Relaxed structures from a DFT study of the reaction CH3(g) + H* → CH4(g) (abstraction by a radical) at a surface Si atom at a step's edge on H-covered 4H-SiC(000-1) with bilayer steps

They can include metastable forms and reference structures, such as a clean host or a free molecule. Learned potentials proposed many of the starting structures, and made any amorphous part.

A slab (C80H72Si80), relaxed in r2SCAN+rVV10 with the first 96 atoms held:
232
Lattice="12.2996 0 0 0 21.3035 0 0 0 22.5" pbc="T T F"
H 0 0 6
H 3.075 0 6
H 6.15 0 6
H 9.225 0 6
H 1.537 2.663 6
H 4.612 2.663 6
H 7.687 2.663 6
H 10.762 2.663 6
H 0 5.326 6
H 3.075 5.326 6
H 6.15 5.326 6
H 9.225 5.326 6
H 1.537 7.989 6
H 4.612 7.989 6
H 7.687 7.989 6
H 10.762 7.989 6
H 0 10.652 6
H 3.075 10.652 6
H 6.15 10.652 6
H 9.225 10.652 6
H 1.537 13.315 6
H 4.612 13.315 6
H 7.687 13.315 6
H 10.762 13.315 6
H 0 15.978 6
H 3.075 15.978 6
H 6.15 15.978 6
H 9.225 15.978 6
H 1.537 18.641 6
H 4.612 18.641 6
H 7.687 18.641 6
H 10.762 18.641 6
Si 0 0 7.49
Si 3.075 0 7.49
Si 6.15 0 7.49
Si 9.225 0 7.49
Si 1.537 2.663 7.49
Si 4.612 2.663 7.49
Si 7.687 2.663 7.49
Si 10.762 2.663 7.49
Si 0 5.326 7.49
Si 3.075 5.326 7.49
Si 6.15 5.326 7.49
Si 9.225 5.326 7.49
Si 1.537 7.989 7.49
Si 4.612 7.989 7.49
Si 7.687 7.989 7.49
Si 10.762 7.989 7.49
Si 0 10.652 7.49
Si 3.075 10.652 7.49
Si 6.15 10.652 7.49
Si 9.225 10.652 7.49
Si 1.537 13.315 7.49
Si 4.612 13.315 7.49
Si 7.687 13.315 7.49
Si 10.762 13.315 7.49
Si 0 15.978 7.49
Si 3.075 15.978 7.49
Si 6.15 15.978 7.49
Si 9.225 15.978 7.49
Si 1.537 18.641 7.49
Si 4.612 18.641 7.49
Si 7.687 18.641 7.49
Si 10.762 18.641 7.49
C 0 1.775 8.117
C 3.075 1.775 8.117
C 6.15 1.775 8.117
C 9.225 1.775 8.117
C 1.537 4.438 8.117
C 4.612 4.438 8.117
C 7.687 4.438 8.117
C 10.762 4.438 8.117
C 0 7.101 8.117
C 3.075 7.101 8.117
C 6.15 7.101 8.117
C 9.225 7.101 8.117
C 1.537 9.764 8.117
C 4.612 9.764 8.117
C 7.687 9.764 8.117
C 10.762 9.764 8.117
C 0 12.427 8.117
C 3.075 12.427 8.117
C 6.15 12.427 8.117
C 9.225 12.427 8.117
C 1.537 15.09 8.117
C 4.612 15.09 8.117
C 7.687 15.09 8.117
C 10.762 15.09 8.117
C 0 17.753 8.117
C 3.075 17.753 8.117
C 6.15 17.753 8.117
C 9.225 17.753 8.117
C 1.537 20.416 8.117
C 4.612 20.416 8.117
C 7.687 20.416 8.117
C 10.762 20.416 8.117
Si 0 1.779 10.002
Si 3.075 1.779 10.002
Si 6.15 1.779 10.002
Si 9.225 1.779 10.002
Si 1.537 4.441 9.998
Si 4.612 4.441 9.998
Si 7.687 4.441 9.998
Si 10.762 4.441 9.998
Si 0 7.103 10
Si 3.075 7.103 10
Si 6.15 7.103 10
Si 9.225 7.103 10
Si 1.538 9.76 10
Si 4.612 9.76 10
Si 7.687 9.76 10
Si 10.762 9.76 10
Si 0 12.422 9.999
Si 3.075 12.422 9.999
Si 6.15 12.422 9.999
Si 9.225 12.422 9.999
Si 1.537 15.089 10.008
Si 4.612 15.088 10.008
Si 7.687 15.088 10.008
Si 10.762 15.088 10.008
Si 0 17.746 10.014
Si 3.075 17.746 10.014
Si 6.15 17.746 10.014
Si 9.225 17.746 10.014
Si 1.538 20.422 9.986
Si 4.612 20.422 9.986
Si 7.687 20.422 9.986
Si 10.762 20.422 9.986
C 1.538 0.889 10.591
C 4.612 0.889 10.591
C 7.687 0.889 10.591
C 10.762 0.889 10.591
C 0 3.555 10.591
C 3.075 3.555 10.591
C 6.15 3.555 10.591
C 9.225 3.555 10.591
C 1.537 6.216 10.583
C 4.612 6.216 10.583
C 7.687 6.216 10.583
C 10.762 6.216 10.583
C 0 8.874 10.632
C 3.075 8.874 10.632
C 6.15 8.874 10.632
C 9.224 8.874 10.632
C 1.538 11.533 10.63
C 4.612 11.533 10.63
C 7.687 11.533 10.63
C 10.762 11.532 10.63
C 0 14.194 10.628
C 3.075 14.194 10.629
C 6.15 14.194 10.629
C 9.225 14.194 10.629
C 0 19.537 10.567
C 3.075 19.537 10.567
C 6.15 19.537 10.568
C 9.225 19.537 10.567
C 1.537 16.866 10.664
C 4.613 16.866 10.664
C 7.687 16.866 10.664
C 10.762 16.866 10.664
H 1.538 0.883 11.692
H 4.612 0.883 11.692
H 7.687 0.883 11.692
H 10.762 0.883 11.692
H 0 3.558 11.692
H 3.075 3.558 11.693
H 6.15 3.559 11.692
H 9.225 3.558 11.692
H 1.537 6.2 11.682
H 4.613 6.2 11.682
H 7.687 6.2 11.682
H 10.762 6.2 11.682
H 0 19.584 11.661
H 3.075 19.584 11.661
H 6.15 19.584 11.661
H 9.225 19.584 11.661
Si 0 8.868 12.513
Si 3.075 8.868 12.513
Si 6.15 8.868 12.513
Si 9.224 8.868 12.513
Si 1.537 11.516 12.52
Si 4.612 11.516 12.521
Si 7.687 11.516 12.52
Si 10.762 11.516 12.52
Si 0 14.173 12.516
Si 3.075 14.173 12.517
Si 6.15 14.173 12.517
Si 9.225 14.173 12.517
Si 1.537 16.842 12.564
Si 4.612 16.842 12.565
Si 7.687 16.842 12.565
Si 10.762 16.842 12.564
H 0 7.466 13.038
H 3.075 7.466 13.039
H 6.15 7.467 13.038
H 9.224 7.466 13.039
C 1.537 9.736 13.121
C 4.612 9.736 13.121
C 7.687 9.736 13.121
C 10.762 9.736 13.121
C 0 12.397 13.117
C 3.075 12.397 13.117
C 6.15 12.397 13.117
C 9.225 12.397 13.117
C 1.537 15.049 13.115
C 4.612 15.049 13.115
C 7.687 15.05 13.115
C 10.762 15.049 13.115
C 0 17.6 13.313
C 3.075 17.6 13.313
C 6.15 17.6 13.313
C 9.225 17.6 13.313
H 0 18.69 13.3
H 3.075 18.69 13.299
H 6.149 18.691 13.298
H 9.225 18.691 13.299
H 1.538 9.738 14.221
H 4.612 9.738 14.221
H 7.687 9.738 14.22
H 10.762 9.738 14.22
H 0 12.405 14.217
H 3.075 12.405 14.218
H 6.15 12.405 14.218
H 9.225 12.405 14.218
H 1.537 15.038 14.216
H 4.612 15.038 14.216
H 7.688 15.038 14.216
H 10.762 15.038 14.216
H 0 17.3 14.37
H 3.074 17.301 14.37
H 6.149 17.302 14.37
H 9.225 17.301 14.37

A slab (C80H71Si80, net moment 1 μB), relaxed in r2SCAN+rVV10 with the first 96 atoms held:
231
Lattice="12.2996 0 0 0 21.3035 0 0 0 22.5" pbc="T T F"
H 0 0 6
H 3.075 0 6
H 6.15 0 6
H 9.225 0 6
H 1.537 2.663 6
H 4.612 2.663 6
H 7.687 2.663 6
H 10.762 2.663 6
H 0 5.326 6
H 3.075 5.326 6
H 6.15 5.326 6
H 9.225 5.326 6
H 1.537 7.989 6
H 4.612 7.989 6
H 7.687 7.989 6
H 10.762 7.989 6
H 0 10.652 6
H 3.075 10.652 6
H 6.15 10.652 6
H 9.225 10.652 6
H 1.537 13.315 6
H 4.612 13.315 6
H 7.687 13.315 6
H 10.762 13.315 6
H 0 15.978 6
H 3.075 15.978 6
H 6.15 15.978 6
H 9.225 15.978 6
H 1.537 18.641 6
H 4.612 18.641 6
H 7.687 18.641 6
H 10.762 18.641 6
Si 0 0 7.49
Si 3.075 0 7.49
Si 6.15 0 7.49
Si 9.225 0 7.49
Si 1.537 2.663 7.49
Si 4.612 2.663 7.49
Si 7.687 2.663 7.49
Si 10.762 2.663 7.49
Si 0 5.326 7.49
Si 3.075 5.326 7.49
Si 6.15 5.326 7.49
Si 9.225 5.326 7.49
Si 1.537 7.989 7.49
Si 4.612 7.989 7.49
Si 7.687 7.989 7.49
Si 10.762 7.989 7.49
Si 0 10.652 7.49
Si 3.075 10.652 7.49
Si 6.15 10.652 7.49
Si 9.225 10.652 7.49
Si 1.537 13.315 7.49
Si 4.612 13.315 7.49
Si 7.687 13.315 7.49
Si 10.762 13.315 7.49
Si 0 15.978 7.49
Si 3.075 15.978 7.49
Si 6.15 15.978 7.49
Si 9.225 15.978 7.49
Si 1.537 18.641 7.49
Si 4.612 18.641 7.49
Si 7.687 18.641 7.49
Si 10.762 18.641 7.49
C 0 1.775 8.117
C 3.075 1.775 8.117
C 6.15 1.775 8.117
C 9.225 1.775 8.117
C 1.537 4.438 8.117
C 4.612 4.438 8.117
C 7.687 4.438 8.117
C 10.762 4.438 8.117
C 0 7.101 8.117
C 3.075 7.101 8.117
C 6.15 7.101 8.117
C 9.225 7.101 8.117
C 1.537 9.764 8.117
C 4.612 9.764 8.117
C 7.687 9.764 8.117
C 10.762 9.764 8.117
C 0 12.427 8.117
C 3.075 12.427 8.117
C 6.15 12.427 8.117
C 9.225 12.427 8.117
C 1.537 15.09 8.117
C 4.612 15.09 8.117
C 7.687 15.09 8.117
C 10.762 15.09 8.117
C 0 17.753 8.117
C 3.075 17.753 8.117
C 6.15 17.753 8.117
C 9.225 17.753 8.117
C 1.537 20.416 8.117
C 4.612 20.416 8.117
C 7.687 20.416 8.117
C 10.762 20.416 8.117
Si 0 1.779 10.002
Si 3.075 1.779 10.002
Si 6.15 1.779 10.002
Si 9.225 1.78 10.002
Si 1.537 4.441 9.998
Si 4.613 4.442 9.999
Si 7.687 4.442 9.999
Si 10.762 4.441 9.998
Si 0 7.103 10
Si 3.075 7.103 10
Si 6.15 7.105 10
Si 9.224 7.103 10
Si 1.537 9.76 10
Si 4.611 9.762 9.998
Si 7.689 9.762 9.998
Si 10.762 9.76 10
Si 0 12.422 9.999
Si 3.074 12.422 9.999
Si 6.15 12.42 9.999
Si 9.225 12.422 9.999
Si 1.537 15.088 10.008
Si 4.612 15.088 10.008
Si 7.687 15.088 10.008
Si 10.762 15.088 10.008
Si 0 17.747 10.014
Si 3.075 17.746 10.014
Si 6.15 17.746 10.014
Si 9.225 17.746 10.014
Si 1.537 20.422 9.986
Si 4.612 20.422 9.986
Si 7.687 20.422 9.986
Si 10.762 20.422 9.986
C 1.537 0.889 10.591
C 4.612 0.889 10.59
C 7.687 0.889 10.59
C 10.762 0.889 10.59
C 0 3.555 10.591
C 3.075 3.555 10.591
C 6.15 3.555 10.592
C 9.225 3.555 10.591
C 1.537 6.216 10.582
C 4.613 6.217 10.583
C 7.686 6.217 10.583
C 10.762 6.216 10.582
C 0 8.874 10.632
C 3.075 8.874 10.632
C 6.15 8.881 10.623
C 9.225 8.874 10.632
C 1.537 11.533 10.63
C 4.612 11.533 10.632
C 7.688 11.532 10.632
C 10.762 11.533 10.63
C 0 14.194 10.628
C 3.075 14.194 10.629
C 6.15 14.193 10.629
C 9.225 14.194 10.629
C 0 19.537 10.567
C 3.075 19.537 10.567
C 6.15 19.536 10.567
C 9.225 19.537 10.567
C 1.537 16.866 10.664
C 4.612 16.866 10.664
C 7.687 16.866 10.664
C 10.762 16.866 10.664
H 1.537 0.883 11.692
H 4.612 0.883 11.692
H 7.687 0.883 11.692
H 10.762 0.883 11.692
H 0 3.559 11.692
H 3.075 3.559 11.693
H 6.15 3.558 11.693
H 9.225 3.559 11.693
H 1.537 6.2 11.682
H 4.621 6.21 11.684
H 7.678 6.21 11.684
H 10.762 6.2 11.682
H 0 19.584 11.661
H 3.075 19.584 11.661
H 6.15 19.584 11.661
H 9.225 19.584 11.661
Si 0 8.868 12.512
Si 3.071 8.863 12.513
Si 6.15 8.869 12.504
Si 9.229 8.863 12.513
Si 1.537 11.516 12.52
Si 4.613 11.513 12.52
Si 7.687 11.513 12.52
Si 10.762 11.516 12.52
Si 0 14.173 12.517
Si 3.075 14.172 12.517
Si 6.15 14.17 12.517
Si 9.225 14.172 12.517
Si 1.538 16.842 12.564
Si 4.613 16.841 12.564
Si 7.687 16.841 12.564
Si 10.762 16.842 12.564
H 0 7.466 13.038
H 3.062 7.462 13.036
H 9.238 7.462 13.036
C 1.536 9.736 13.12
C 4.606 9.729 13.127
C 7.693 9.729 13.127
C 10.763 9.736 13.12
C 0 12.398 13.117
C 3.075 12.397 13.117
C 6.15 12.393 13.118
C 9.225 12.397 13.117
C 1.537 15.049 13.115
C 4.613 15.048 13.115
C 7.687 15.048 13.115
C 10.762 15.049 13.115
C 0 17.599 13.314
C 3.075 17.599 13.313
C 6.15 17.599 13.313
C 9.224 17.599 13.313
H 0 18.69 13.302
H 3.076 18.689 13.302
H 6.15 18.689 13.301
H 9.223 18.689 13.302
H 1.536 9.737 14.22
H 4.607 9.732 14.225
H 7.692 9.732 14.225
H 10.763 9.737 14.22
H 0 12.405 14.217
H 3.075 12.405 14.218
H 6.15 12.404 14.219
H 9.225 12.405 14.218
H 1.537 15.037 14.215
H 4.613 15.036 14.216
H 7.687 15.036 14.216
H 10.762 15.038 14.216
H 0 17.298 14.37
H 3.075 17.298 14.37
H 6.15 17.298 14.37
H 9.225 17.297 14.37
